Relaxed point defects in ScGa3N4 (Cm)

Each is one defect in a periodic cell, named by the atoms that it adds and removes. Nearby atoms may have rearranged, and its site needn't be the most stable one. Unless it was free, the lattice is the bulk crystal's, which may come from another functional.

One interstitial Sc atom (Ga27N36Sc10, charge +3), loosely relaxed in r2SCAN:
73
Lattice="0 -9.7899 0 9.2355 0 4.9782 -8.6454 -4.8949 4.9918" pbc="T T T"
Sc 0 -9.786 0.004
Sc -0.002 -3.274 0.002
N 0.151 -8.081 1.21
N 0.151 -4.979 1.207
N 0.125 -1.636 1.196
Ga 2.103 -8.357 2.011
Ga 2.099 -4.698 2.01
Ga 1.848 -1.632 2.066
Ga -1.477 -8.262 2.425
Ga -1.474 -4.792 2.424
Ga -1.366 -1.632 2.435
Sc 0.573 -6.53 2.529
N -1.22 -9.806 3.51
N 4.703 -8.174 3.488
N -1.19 -6.528 3.542
N 4.704 -4.884 3.489
N -1.22 -3.248 3.509
N 4.782 -1.634 3.542
N -4.523 -13.046 3.994
N -4.523 -9.792 3.994
N 7.397 -9.762 4.028
N 1.41 -8.1 3.954
N -4.511 -6.524 3.952
N 1.407 -4.946 3.952
N 7.395 -3.286 4.028
N 1.442 -1.629 3.972
Ga -5.491 -11.42 4.477
Ga 0.459 -9.797 4.496
Ga -5.453 -8.151 4.459
Ga 6.39 -8.159 4.485
Ga -5.453 -4.899 4.458
Ga 6.391 -4.89 4.485
Ga 0.459 -3.251 4.496
Ga 6.45 -1.629 4.535
Ga 0.526 -6.522 4.928
Sc -2.693 -9.79 4.982
Sc 3.274 -8.163 4.982
Sc -2.71 -6.53 4.989
Sc 3.273 -4.895 4.98
Sc -2.693 -3.268 4.981
Sc 3.283 -1.634 4.97
N -2.586 -11.425 6.168
N 3.383 -9.787 6.169
N -2.532 -8.151 6.187
N 3.338 -6.529 6.188
N -2.532 -4.909 6.185
N 3.383 -3.273 6.169
N -5.702 -8.051 6.45
N -5.701 -5.004 6.448
N -5.826 -11.422 6.507
N 0.16 -9.781 6.473
N 6.073 -8.156 6.461
N 6.075 -4.893 6.462
N 0.16 -3.271 6.473
N 6.114 -1.63 6.494
N 0.151 -6.526 6.721
Ga -0.852 -11.421 7.002
Ga 5.095 -6.524 7.028
Ga 5.098 -3.241 7.05
Ga 5.097 -9.811 7.05
Ga -0.85 -8.201 7.118
Ga -0.85 -4.852 7.117
Ga -4.011 -11.423 7.438
Ga 1.927 -9.781 7.406
Ga -3.961 -4.94 7.45
Ga 1.927 -3.276 7.406
Ga -3.961 -8.119 7.45
Ga 1.969 -6.529 7.54
N 2.073 -11.423 8.452
N 2.063 -8.187 8.539
N 2.063 -4.871 8.538
N -1.328 -11.419 8.918
Sc 0.523 -11.426 9.74

One interstitial Sc atom (Ga27N36Sc10, charge +1), loosely relaxed in r2SCAN:
73
Lattice="0 -9.7899 0 9.2355 0 4.9782 -8.6454 -4.8949 4.9918" pbc="T T T"
N 0.171 -4.946 1.247
N 0.127 -1.634 1.17
N 0.171 -8.106 1.258
Ga 2.044 -8.305 1.997
Ga 2.045 -4.741 1.99
Ga 1.859 -1.628 2.039
Ga -1.547 -8.293 2.264
Ga -1.547 -4.755 2.259
Ga -1.36 -1.63 2.425
Sc 0.405 -6.518 2.948
N -1.618 -6.522 3.03
N 4.711 -8.163 3.436
N 4.705 -4.893 3.434
N -1.232 -9.78 3.468
N -1.232 -3.271 3.466
N 4.787 -1.632 3.525
N 1.509 -8.2 3.912
N 1.502 -4.845 3.901
N 1.405 -1.628 3.943
N -4.481 -13.028 3.979
N -4.48 -9.812 3.98
N -4.465 -6.525 3.974
N 7.379 -9.733 4.075
N 7.369 -3.318 4.074
Ga 6.365 -8.141 4.446
Ga 6.359 -4.911 4.446
Ga -5.483 -11.42 4.476
Ga 0.469 -9.77 4.458
Ga -5.383 -8.162 4.494
Ga -5.385 -4.889 4.493
Ga 0.468 -3.278 4.457
Ga 6.45 -1.629 4.534
Sc -2.52 -6.529 4.882
Sc 3.243 -1.635 4.918
Sc -8.617 -14.663 4.983
Sc -2.654 -9.785 4.973
Sc 3.305 -8.164 4.976
Sc 3.294 -4.899 4.972
Sc -2.654 -3.275 4.972
Ga 0.419 -6.547 5.335
N 3.347 -3.241 6.149
N -2.546 -11.426 6.161
N 3.348 -9.823 6.154
N -2.5 -8.132 6.173
N 3.333 -6.531 6.207
N -2.498 -4.928 6.175
N 5.963 -8.211 6.37
N -5.7 -8.07 6.447
N -5.701 -4.976 6.444
N 5.964 -4.84 6.37
N -5.815 -11.419 6.465
N 0.162 -9.773 6.47
N 0.164 -3.284 6.47
N 6.111 -1.631 6.485
Ga -0.821 -11.425 7.027
Ga 5.064 -9.835 7.023
Ga 5.154 -6.524 7.045
Ga 5.063 -3.218 7.022
Ga -0.854 -8.209 7.178
N 0.21 -6.534 7.173
Ga -0.849 -4.854 7.176
Ga -4.032 -11.424 7.38
Ga 1.925 -9.791 7.42
Ga -3.967 -8.115 7.412
Ga -3.966 -4.94 7.411
Ga 1.926 -3.266 7.418
Ga 2.084 -6.531 7.664
N 2.055 -11.424 8.484
N 2.148 -8.236 8.582
N 2.145 -4.824 8.58
N -1.278 -11.419 8.95
Sc 0.568 -11.423 9.888
Sc 0.611 -8.175 9.951

One interstitial Sc atom (Ga27N36Sc10, charge +2, atomic moments summing to 0.8 μB), loosely relaxed in r2SCAN:
73
Lattice="0 -9.7899 0 9.2355 0 4.9782 -8.6454 -4.8949 4.9918" pbc="T T T"
Sc 0.001 -9.746 0.046
Sc -0.003 -3.307 0.043
N 0.126 -1.634 1.181
N 0.145 -8.095 1.318
N 0.145 -4.964 1.311
Ga 2.055 -8.293 2.027
Ga 2.052 -4.759 2.026
Ga 1.852 -1.63 2.053
Ga -1.603 -8.277 2.31
Ga -1.601 -4.778 2.308
Ga -1.352 -1.632 2.436
Sc 0.354 -6.526 2.892
N -1.613 -6.526 3.182
N 4.755 -8.162 3.416
N 4.752 -4.893 3.416
N -1.237 -9.775 3.471
N -1.236 -3.28 3.47
N 4.773 -1.631 3.533
N -4.563 -6.525 3.937
N -4.503 -13.034 3.985
N -4.5 -9.804 3.987
N 7.413 -9.766 4.024
N 1.551 -8.172 3.977
N 1.544 -4.883 3.976
N 7.406 -3.284 4.025
N 1.388 -1.63 3.95
Ga 6.419 -8.154 4.407
Ga 6.415 -4.897 4.41
Ga -5.493 -11.42 4.481
Ga 0.465 -9.764 4.472
Ga -5.439 -8.178 4.495
Ga -5.439 -4.872 4.492
Ga 0.465 -3.287 4.471
Ga 6.454 -1.629 4.518
Sc -2.669 -6.529 4.918
Sc 3.225 -1.633 4.926
Sc -2.665 -9.784 4.976
Sc 3.418 -8.216 4.984
Sc 3.412 -4.843 4.982
Sc -2.666 -3.274 4.974
Ga 1.129 -6.533 5.218
N -2.541 -11.425 6.151
N 3.347 -9.836 6.179
N -2.515 -8.131 6.162
N 3.144 -6.53 6.154
N -2.512 -4.927 6.162
N 3.348 -3.223 6.176
N 5.925 -8.192 6.344
N 5.925 -4.86 6.347
N -5.811 -11.421 6.478
N 0.157 -9.774 6.458
N -5.715 -8.082 6.459
N -5.714 -4.97 6.456
N 0.16 -3.279 6.458
N 6.124 -1.63 6.482
N 0.207 -6.529 6.856
Ga -0.817 -11.422 7.015
Ga 5.063 -9.854 7.04
Ga 5.083 -6.526 7.032
Ga 5.062 -3.197 7.038
Ga -0.832 -8.172 7.104
Ga -0.827 -4.882 7.101
Ga -4.013 -11.423 7.374
Ga 1.9 -9.795 7.421
Ga -3.962 -8.114 7.412
Ga -3.961 -4.941 7.411
Ga 1.902 -3.259 7.419
Ga 1.976 -6.529 7.732
N 2.048 -11.422 8.492
N 2.08 -8.237 8.594
N 2.078 -4.819 8.592
N -1.245 -11.418 8.945
Sc 0.58 -11.426 9.905
